Relaxed structures from a DFT study of self-trapped holes (a peroxide at charge +2) in amorphous In-Ga-Zn oxide (In:Ga:Zn = 1:3:2)

They can include metastable forms and reference structures, such as a clean host or a free molecule. Learned potentials proposed many of the starting structures, and made any amorphous part.

A periodic cell (Ga36In12O96Zn24, charge +2), relaxed in r2SCAN:
168
Lattice="12.777 0 0 0 12.777 0 0 0 12.777" pbc="T T T"
O 7.555 0.873 0.05
O 10.481 1.22 0.348
O 2.777 7.254 0.335
O 0.472 9.499 0.328
O 0.751 12.664 0.3
Ga 6.872 2.595 0.408
O 8.762 11.332 0.379
Ga 2.41 5.202 0.797
O 5.174 8.437 0.755
O 3.637 0.937 0.976
O 3.153 10.197 1.005
O 1.494 3.165 1.107
Zn 1.287 11.012 1.18
O 5.791 11.489 1.165
O 9.799 6.317 1.301
Ga 7.417 12.29 1.297
Zn 1.71 1.094 1.488
Zn 8.269 5.117 1.455
In 11.78 5.767 1.486
O 6.614 6.025 1.632
Ga 6.807 7.862 1.559
Ga 3.494 8.516 1.647
Zn 4.225 2.744 1.831
O 3.826 4.683 1.81
O 1.042 5.793 1.926
Zn 11.408 0.564 1.969
In 9.796 9.964 1.955
O 6.189 2.466 2.106
O 11.366 11.409 2.204
In 4.035 11.925 2.267
O 8.061 8.932 2.505
Ga 0.464 3.341 2.656
O 11.502 3.981 2.665
O 0.254 1.485 2.802
O 8.583 3.804 2.796
O 1.949 12.079 2.822
O 8.044 11.91 2.965
In 4.999 5.89 3.081
O 3.308 7.477 3.118
O 10.169 1.236 3.307
O 11.217 8.996 3.253
Ga 10.102 3.01 3.414
O 6.013 7.811 3.496
Ga 7.029 3.166 3.575
O 3.786 10.268 3.645
O 3.402 2.345 3.651
Ga 11.834 10.676 3.835
O 5.253 12.724 3.788
In 1.538 6.385 3.947
O 12.143 6.438 4.02
O 1.11 4.088 4.202
Ga 6.679 11.713 4.193
O 5.961 4.475 4.287
Zn 9.283 0.013 4.402
Zn 1.067 0.762 4.367
Ga 7.517 8.604 4.382
Zn 4.511 8.707 4.376
Ga 2.366 11.049 4.496
Ga 2.891 3.735 4.693
Ga 10.866 7.864 4.684
O 0.632 10.402 4.683
Zn 4.242 1.132 4.932
O 3.443 5.483 4.86
O 7.761 2.242 4.971
O 10.598 11.446 5.028
O 9.211 8.888 5.062
O 6.577 10.116 5.143
O 10.364 3.538 5.2
Ga 11.504 5.059 5.158
O 2.57 0.023 5.395
O 10.111 6.296 5.373
O 7.688 12.421 5.628
O 12.69 1.361 5.847
O 1.518 7.336 5.819
O 7.257 7.296 5.919
Zn 6.236 4.934 6.07
Ga 8.821 3.21 6.183
O 4.465 8.117 6.185
Zn 0.753 9.076 6.178
Ga 10.043 10.152 6.223
O 5.304 1.994 6.311
O 11.435 8.824 6.318
O 2.686 10.43 6.308
O 2.527 3.212 6.444
Ga 6.914 1.121 6.567
Ga 0.697 2.895 6.584
O 12.515 4.493 6.615
Ga 8.793 6.478 6.59
O 8.051 4.777 6.747
In 3.163 6.484 6.826
Ga 6.994 10.92 6.915
Ga 6.022 7.732 7.192
Ga 2.488 12.141 7.216
Ga 12.052 0.439 7.346
Ga 3.839 9.531 7.433
O 8.279 1.996 7.461
O 5.206 5.825 7.457
O 8.691 10.409 7.507
Zn 4.025 2.632 7.609
O 5.796 9.639 7.767
O 11.14 11.535 7.815
O 6.348 12.448 7.795
O 0.786 12.231 7.924
O 3.297 0.833 8.144
O 9.518 7.167 8.097
Zn 11.215 8.082 8.236
O 0.662 9.226 8.155
O 10.855 1.433 8.344
O 0.546 2.282 8.335
Zn 0.265 5.188 8.291
O 3.157 8.144 8.424
O 2.09 5.81 8.603
O 3.498 11.039 8.638
Ga 12.612 10.746 8.735
Zn 4.802 12.527 8.937
O 6.613 7.412 8.986
Ga 1.432 7.69 9.048
Zn 9.032 1.608 9.147
O 4.496 3.7 9.246
O 12.44 6.87 9.186
Zn 1.937 1.496 9.328
Ga 5.721 5.651 9.293
In 9.581 11.136 9.266
Ga 11.734 2.56 9.484
Zn 8.452 6.713 9.585
Zn 5.987 9.126 9.685
O 11.038 9.609 9.657
O 7.395 5.081 9.847
O 12.53 4.182 9.92
O 7.196 2.303 10.237
Zn 3.035 5.017 10.165
O 8.907 0.014 10.377
O 9.919 3.064 10.375
In 2.596 10.249 10.367
O 7.576 10.238 10.369
O 0.595 11.173 10.445
Ga 5.368 2.705 10.515
O 5.02 0.835 10.593
Ga 8.231 3.773 10.743
O 4.605 6.009 10.672
O 1.541 8.458 10.752
Zn 6.979 0.384 10.93
O 12.452 1.601 10.934
In 11.672 5.771 10.932
O 4.483 9.135 10.875
O 6.554 11.193 10.945
O 9.715 6.463 11.043
O 2.401 1.887 11.117
O 11.072 11.713 11.522
Ga 12.691 12.648 11.491
In 11.806 9.716 11.639
O 3.455 11.697 11.589
O 1.975 4.922 11.784
Ga 3.6 0.725 11.891
In 0.781 3.194 11.874
Zn 4.463 7.403 11.884
Zn 8.295 9.756 12.127
Ga 9.637 12.72 12.164
O 5.316 2.994 12.307
In 4.93 10.413 12.441
Zn 10.316 2.986 12.46
O 12.322 7.026 12.468
Ga 1.161 7.89 12.487
O 8.31 3.72 12.637
O 11.731 4.287 12.573
Ga 9.413 7.326 12.622
O 7.675 8.007 12.597
O 10.139 9.06 12.75

A periodic cell (Ga36In12O96Zn24, charge +2), relaxed in HSE06:
168
Lattice="12.777 0 0 0 12.777 0 0 0 12.777" pbc="T T T"
O 7.535 0.862 0.064
O 2.767 7.247 0.309
O 0.458 9.493 0.3
O 0.759 12.654 0.303
O 10.455 1.211 0.365
Ga 6.862 2.585 0.417
O 8.766 11.323 0.379
O 5.184 8.419 0.732
Ga 2.406 5.204 0.794
O 3.646 0.921 0.977
O 3.164 10.163 0.995
O 1.482 3.14 1.121
Zn 1.312 10.995 1.15
O 5.788 11.461 1.156
O 9.836 6.299 1.278
Ga 7.41 12.265 1.288
In 11.801 5.712 1.441
Zn 1.716 1.059 1.518
Zn 8.288 5.117 1.46
Ga 6.817 7.861 1.542
O 6.634 6.032 1.635
Ga 3.506 8.482 1.619
Zn 4.222 2.742 1.839
O 3.831 4.689 1.786
O 1.043 5.793 1.926
In 9.809 9.931 1.945
Zn 11.38 0.555 1.989
O 6.191 2.498 2.117
O 11.326 11.395 2.232
In 4.039 11.89 2.257
O 8.062 8.936 2.494
O 11.504 3.953 2.639
Ga 0.459 3.307 2.668
O 0.251 1.457 2.824
O 8.59 3.819 2.816
O 1.97 12.055 2.794
In 5.005 5.885 3.045
O 8.02 11.926 2.962
O 3.318 7.447 3.087
O 10.171 1.246 3.339
O 11.206 8.981 3.268
Ga 10.101 3.018 3.43
O 6.006 7.814 3.48
Ga 7.028 3.198 3.583
O 3.767 10.25 3.643
O 3.409 2.373 3.658
O 5.229 12.691 3.778
In 1.54 6.369 3.947
Ga 11.812 10.658 3.851
O 12.16 6.415 4.057
O 1.1 4.078 4.199
Ga 6.673 11.72 4.192
O 5.966 4.52 4.28
Zn 1.019 0.762 4.415
Ga 7.494 8.595 4.362
Zn 4.48 8.678 4.359
Zn 9.278 12.776 4.398
Ga 2.358 11.053 4.48
Ga 2.874 3.739 4.709
Ga 10.889 7.826 4.681
O 0.619 10.429 4.686
Zn 4.23 1.124 4.904
O 3.413 5.484 4.872
O 7.749 2.28 4.982
O 10.551 11.395 5.028
O 9.185 8.796 5.061
O 6.612 10.123 5.141
O 10.365 3.543 5.21
Ga 11.514 5.046 5.188
O 2.548 0.022 5.377
O 10.132 6.282 5.399
O 7.669 12.438 5.621
O 1.538 7.366 5.789
O 12.676 1.38 5.886
O 7.228 7.264 5.917
Zn 6.286 5.051 6.039
Ga 8.813 3.228 6.194
O 4.466 8.129 6.183
Zn 0.742 9.087 6.172
Ga 9.983 10.081 6.174
O 5.288 1.949 6.3
O 11.416 8.823 6.305
O 2.697 10.45 6.301
O 2.518 3.203 6.455
Ga 6.911 1.132 6.565
Ga 0.699 2.897 6.618
O 12.529 4.491 6.635
Ga 8.804 6.509 6.587
O 8.074 4.804 6.759
In 3.158 6.508 6.819
Ga 7.002 10.933 6.91
Ga 6.013 7.742 7.196
Ga 2.497 12.147 7.199
Ga 12.085 0.515 7.433
Ga 3.84 9.544 7.422
O 8.261 2.013 7.462
O 5.196 5.846 7.458
O 8.708 10.429 7.494
Zn 4.037 2.627 7.597
O 5.8 9.645 7.754
O 6.368 12.447 7.804
O 11.173 11.632 7.907
O 0.82 12.253 7.943
O 3.308 0.825 8.13
O 9.505 7.217 8.091
O 0.623 9.239 8.151
O 10.829 1.518 8.347
Zn 0.271 5.218 8.296
Zn 11.216 8.113 8.257
O 0.521 2.231 8.352
O 3.137 8.165 8.397
O 2.094 5.837 8.594
O 3.504 11.036 8.637
Ga 12.63 10.783 8.743
Zn 4.808 12.531 8.925
O 6.618 7.419 8.978
Ga 1.427 7.714 9.04
Zn 9.015 1.632 9.154
O 4.494 3.681 9.246
O 12.443 6.888 9.194
In 9.595 11.164 9.245
Zn 1.935 1.439 9.321
Ga 5.731 5.666 9.281
Ga 11.711 2.588 9.521
Zn 8.465 6.703 9.577
Zn 6.003 9.134 9.672
O 11.021 9.636 9.675
O 12.531 4.194 9.904
O 7.393 5.087 9.856
O 7.197 2.307 10.246
Zn 3.042 5.013 10.15
O 8.916 0.01 10.38
O 9.904 3.091 10.4
In 2.609 10.264 10.362
O 7.56 10.257 10.385
Ga 5.368 2.695 10.513
O 0.606 11.193 10.45
O 5.018 0.829 10.593
O 4.608 6.009 10.649
O 1.567 8.476 10.739
Ga 8.212 3.781 10.766
Zn 6.983 0.383 10.943
In 11.68 5.764 10.925
O 4.494 9.144 10.862
O 12.426 1.619 10.964
O 9.74 6.469 11.034
O 6.573 11.183 10.968
O 2.372 1.83 11.118
O 11.088 11.732 11.54
Ga 12.7 12.666 11.502
In 11.798 9.754 11.633
O 3.464 11.684 11.597
O 1.998 4.876 11.787
Ga 3.604 0.713 11.898
In 0.8 3.17 11.891
Zn 4.451 7.406 11.852
Zn 8.312 9.748 12.119
Ga 9.637 12.71 12.169
O 5.32 2.981 12.3
In 4.929 10.399 12.434
Zn 10.316 2.971 12.454
O 11.746 4.266 12.55
O 12.352 6.987 12.456
Ga 1.157 7.897 12.46
Ga 9.442 7.321 12.615
O 7.708 8 12.599
O 8.295 3.713 12.651
O 10.159 9.055 12.75

A periodic cell (Ga36In12O96Zn24, charge +1, net moment 1 μB), relaxed in r2SCAN:
168
Lattice="12.777 0 0 0 12.777 0 0 0 12.777" pbc="T T T"
O 10.161 9.062 0.034
O 10.38 1.188 0.314
Ga 6.793 2.509 0.302
O 2.776 7.238 0.324
O 0.469 9.489 0.328
O 8.767 11.295 0.366
O 0.562 12.661 0.388
Ga 2.406 5.211 0.78
O 5.156 8.424 0.779
O 3.611 0.945 1.05
O 3.109 10.166 0.985
O 1.479 3.161 1.087
Zn 1.239 11.004 1.203
O 9.781 6.282 1.283
O 5.784 11.443 1.25
Ga 7.415 12.241 1.264
Zn 1.68 1.082 1.443
Zn 8.236 5.076 1.369
In 11.765 5.736 1.424
O 6.603 6.012 1.639
Ga 6.798 7.854 1.576
Ga 3.483 8.501 1.658
O 3.817 4.669 1.795
Zn 11.425 0.534 1.891
Zn 4.183 2.728 1.904
O 1.024 5.796 1.906
In 9.773 9.946 1.946
O 6.17 2.526 2.036
O 11.349 11.386 2.205
In 3.996 11.911 2.259
O 8.046 8.925 2.538
Ga 0.467 3.341 2.642
O 11.505 3.962 2.607
O 8.596 3.793 2.743
O 0.261 1.487 2.803
O 1.911 12.037 2.813
O 8.051 11.918 2.939
In 4.989 5.877 3.078
O 3.306 7.441 3.121
O 10.205 1.225 3.267
O 11.208 8.968 3.255
Ga 10.112 3.001 3.368
Ga 7.032 3.197 3.523
O 6.021 7.778 3.536
O 3.752 10.22 3.607
O 3.392 2.352 3.692
Ga 11.832 10.643 3.823
O 5.211 12.696 3.795
In 1.526 6.371 3.944
O 12.132 6.418 4.061
Ga 6.672 11.712 4.145
O 1.108 4.121 4.173
O 5.996 4.504 4.291
Zn 0.997 0.745 4.378
Ga 7.531 8.594 4.402
Zn 4.532 8.71 4.389
Zn 9.307 12.774 4.353
Ga 2.351 11.018 4.48
Ga 2.856 3.735 4.724
Ga 10.862 7.848 4.701
O 0.631 10.353 4.675
Zn 4.201 1.095 4.94
O 7.741 2.267 4.932
O 3.465 5.459 4.901
O 10.63 11.455 5.024
O 9.228 8.887 5.069
O 6.566 10.119 5.11
O 10.358 3.537 5.158
Ga 11.498 5.051 5.199
O 2.506 0.002 5.367
O 10.127 6.298 5.465
O 7.688 12.437 5.563
O 1.548 7.312 5.816
O 12.62 1.314 5.882
O 7.272 7.319 5.995
Ga 8.815 3.217 6.149
Zn 6.261 5.028 6.068
O 4.495 8.149 6.205
Zn 0.762 9.038 6.171
Ga 10.076 10.164 6.23
O 5.281 1.961 6.293
O 11.459 8.813 6.317
O 2.726 10.429 6.295
O 2.459 3.159 6.439
Ga 6.923 1.137 6.508
Ga 0.646 2.821 6.644
O 12.489 4.436 6.65
Ga 8.803 6.48 6.681
O 8.065 4.774 6.753
In 3.207 6.488 6.843
Ga 7 10.946 6.856
Ga 6.034 7.83 7.246
Ga 2.419 12.108 7.191
Ga 11.956 0.334 7.338
O 8.316 1.968 7.409
O 8.677 10.432 7.431
O 5.263 5.864 7.519
Ga 3.833 9.538 7.485
Zn 3.977 2.594 7.558
O 6.366 12.47 7.743
O 5.796 9.732 7.798
O 11.108 11.424 7.806
O 0.723 12.176 7.887
O 3.235 0.796 8.082
O 0.744 9.215 8.133
O 9.534 7.22 8.151
Zn 11.275 8.049 8.214
Zn 0.327 5.158 8.296
O 10.839 1.346 8.405
O 0.555 2.254 8.399
O 3.203 8.091 8.417
O 2.135 5.781 8.61
O 3.44 11.029 8.662
Ga 12.637 10.69 8.763
Zn 4.765 12.499 8.78
O 6.545 7.59 9.06
Ga 1.482 7.695 9.065
Zn 8.964 1.553 9.154
O 4.343 3.541 9.233
O 12.496 6.851 9.168
Ga 5.823 5.847 9.349
In 9.571 10.931 9.28
Zn 1.98 1.479 9.365
Ga 11.718 2.533 9.488
O 11.222 9.557 9.649
Zn 8.444 7.193 9.726
O 7.51 5.309 9.844
Zn 6.183 9.419 9.788
O 12.503 4.175 9.908
O 7.233 2.404 10.149
Zn 3.1 4.923 10.136
O 8.343 9.372 10.121
Ga 5.417 2.589 10.346
O 9.898 3.064 10.349
O 8.801 12.662 10.329
O 5.112 0.713 10.425
In 2.622 10.342 10.479
O 0.642 11.233 10.456
Ga 8.235 3.884 10.661
O 4.653 5.932 10.719
O 1.572 8.495 10.753
Zn 6.896 0.05 10.902
In 11.643 5.784 10.891
O 4.453 9.157 10.858
O 12.407 1.62 10.985
O 9.729 6.55 11.059
O 2.39 1.815 11.164
O 6.598 10.855 11.16
O 11.052 11.701 11.446
Ga 12.673 12.654 11.49
In 11.777 9.699 11.673
O 3.515 11.804 11.696
In 0.783 3.206 11.848
O 2.007 4.904 11.761
Zn 4.41 7.435 11.814
Ga 3.794 0.872 11.934
Zn 8.131 9.804 12.006
Ga 9.594 12.667 12.103
O 5.154 2.613 12.187
Zn 10.306 2.939 12.378
O 12.346 7.006 12.436
O 11.691 4.277 12.528
Ga 1.169 7.892 12.464
In 4.929 10.395 12.479
O 8.179 3.705 12.567
O 7.465 0.785 12.742
Ga 9.405 7.376 12.656
O 7.669 8.025 12.654

A periodic cell (Ga36In12O96Zn24, charge +1, net moment 1 μB), relaxed in HSE06:
168
Lattice="12.777 0 0 0 12.777 0 0 0 12.777" pbc="T T T"
O 7.465 0.805 0.022
O 10.185 9.066 0.009
O 10.4 1.191 0.337
O 2.757 7.22 0.3
O 0.465 9.479 0.284
O 0.66 12.644 0.345
Ga 6.824 2.538 0.36
O 8.78 11.313 0.392
O 5.168 8.388 0.743
Ga 2.401 5.196 0.775
O 3.631 0.905 0.996
O 3.142 10.127 1.015
O 1.472 3.123 1.104
Zn 1.3 10.983 1.145
O 9.821 6.289 1.247
O 5.782 11.414 1.217
Ga 7.401 12.236 1.279
Zn 8.276 5.096 1.399
In 11.785 5.696 1.398
Zn 1.698 1.043 1.506
O 6.634 6.025 1.638
Ga 6.815 7.859 1.554
Ga 3.498 8.445 1.617
Zn 4.212 2.729 1.835
O 3.822 4.68 1.78
Zn 11.381 0.541 1.942
O 1.028 5.771 1.913
In 9.797 9.925 1.92
O 6.19 2.527 2.085
O 11.328 11.385 2.212
In 4.02 11.868 2.256
O 8.056 8.938 2.518
O 11.505 3.954 2.621
Ga 0.461 3.314 2.651
O 0.245 1.463 2.824
O 8.597 3.824 2.788
O 1.952 12.037 2.789
In 5.008 5.874 3.038
O 8.015 11.941 2.958
O 3.322 7.418 3.095
O 10.179 1.244 3.308
O 11.204 8.968 3.255
Ga 10.102 3.016 3.405
O 6.016 7.797 3.505
Ga 7.029 3.222 3.557
O 3.411 2.373 3.655
O 3.761 10.234 3.652
Ga 11.819 10.642 3.822
O 5.2 12.685 3.78
In 1.541 6.349 3.944
O 12.166 6.413 4.081
O 1.106 4.092 4.177
Ga 6.657 11.726 4.171
O 5.99 4.544 4.29
Zn 0.974 0.744 4.415
Ga 7.508 8.603 4.373
Zn 4.498 8.676 4.371
Zn 9.283 12.769 4.366
Ga 2.352 11.041 4.478
Ga 2.861 3.726 4.713
Ga 10.889 7.826 4.68
O 0.62 10.404 4.675
Zn 4.2 1.109 4.903
O 3.43 5.459 4.904
O 7.734 2.301 4.965
O 10.576 11.409 4.999
O 9.204 8.804 5.066
O 6.606 10.132 5.126
O 10.361 3.541 5.189
Ga 11.51 5.044 5.195
O 2.506 0.011 5.368
O 10.134 6.284 5.415
O 7.655 12.461 5.59
O 1.574 7.353 5.778
O 12.626 1.339 5.9
Zn 6.296 5.116 6.047
O 7.238 7.294 5.97
Ga 8.807 3.24 6.175
O 4.502 8.152 6.205
Zn 0.757 9.061 6.158
Ga 10.025 10.106 6.17
O 5.267 1.933 6.291
O 11.441 8.817 6.295
O 2.716 10.445 6.3
O 2.475 3.139 6.428
Ga 6.909 1.152 6.542
Ga 0.662 2.847 6.637
O 12.515 4.457 6.637
Ga 8.816 6.518 6.616
O 8.083 4.813 6.753
In 3.197 6.511 6.829
Ga 7.015 10.963 6.88
Ga 2.453 12.12 7.191
Ga 6.04 7.824 7.253
Ga 12.022 0.421 7.411
O 8.279 2.009 7.438
O 8.716 10.474 7.418
O 5.237 5.878 7.513
Ga 3.844 9.544 7.455
Zn 3.996 2.59 7.573
O 5.814 9.713 7.785
O 11.164 11.522 7.847
O 6.379 12.47 7.795
O 0.782 12.221 7.935
O 3.267 0.79 8.103
O 9.522 7.24 8.104
O 0.7 9.221 8.126
Zn 11.254 8.088 8.236
Zn 0.301 5.176 8.296
O 10.816 1.405 8.399
O 0.515 2.232 8.378
O 3.168 8.124 8.39
O 2.117 5.803 8.586
O 3.479 11.024 8.652
Ga 12.642 10.721 8.758
Zn 4.783 12.521 8.853
Ga 1.455 7.687 9.034
O 6.598 7.547 9.051
Zn 8.954 1.571 9.163
O 12.47 6.859 9.169
In 9.615 11.064 9.241
Zn 1.936 1.431 9.328
O 4.335 3.517 9.267
Ga 5.797 5.829 9.33
Ga 11.687 2.552 9.513
Zn 8.459 6.899 9.636
O 11.181 9.604 9.645
O 7.44 5.18 9.848
Zn 6.162 9.405 9.765
O 12.487 4.178 9.892
Zn 3.078 4.916 10.122
O 8.265 9.656 10.114
O 7.18 2.313 10.209
O 9.874 3.066 10.367
In 2.619 10.261 10.4
O 8.832 12.709 10.365
Ga 5.36 2.61 10.465
O 0.64 11.209 10.451
O 5.038 0.729 10.562
Ga 8.182 3.792 10.707
O 4.622 5.94 10.679
O 1.576 8.455 10.728
O 4.463 9.133 10.842
In 11.653 5.766 10.897
Zn 6.908 0.117 10.954
O 12.401 1.617 10.981
O 9.75 6.54 11.038
O 2.341 1.759 11.14
O 6.59 10.892 11.147
O 11.075 11.729 11.467
Ga 12.702 12.656 11.488
In 11.777 9.745 11.646
O 3.435 11.675 11.673
O 2.006 4.846 11.767
Zn 4.415 7.417 11.797
Ga 3.635 0.707 11.91
In 0.784 3.164 11.877
Zn 8.121 9.83 12.047
Ga 9.615 12.675 12.13
O 5.245 2.854 12.265
Zn 10.286 2.945 12.404
O 12.365 6.956 12.437
Ga 1.155 7.883 12.44
O 11.713 4.248 12.523
In 4.926 10.366 12.455
O 8.241 3.692 12.604
Ga 9.431 7.382 12.623
O 7.701 8.036 12.641
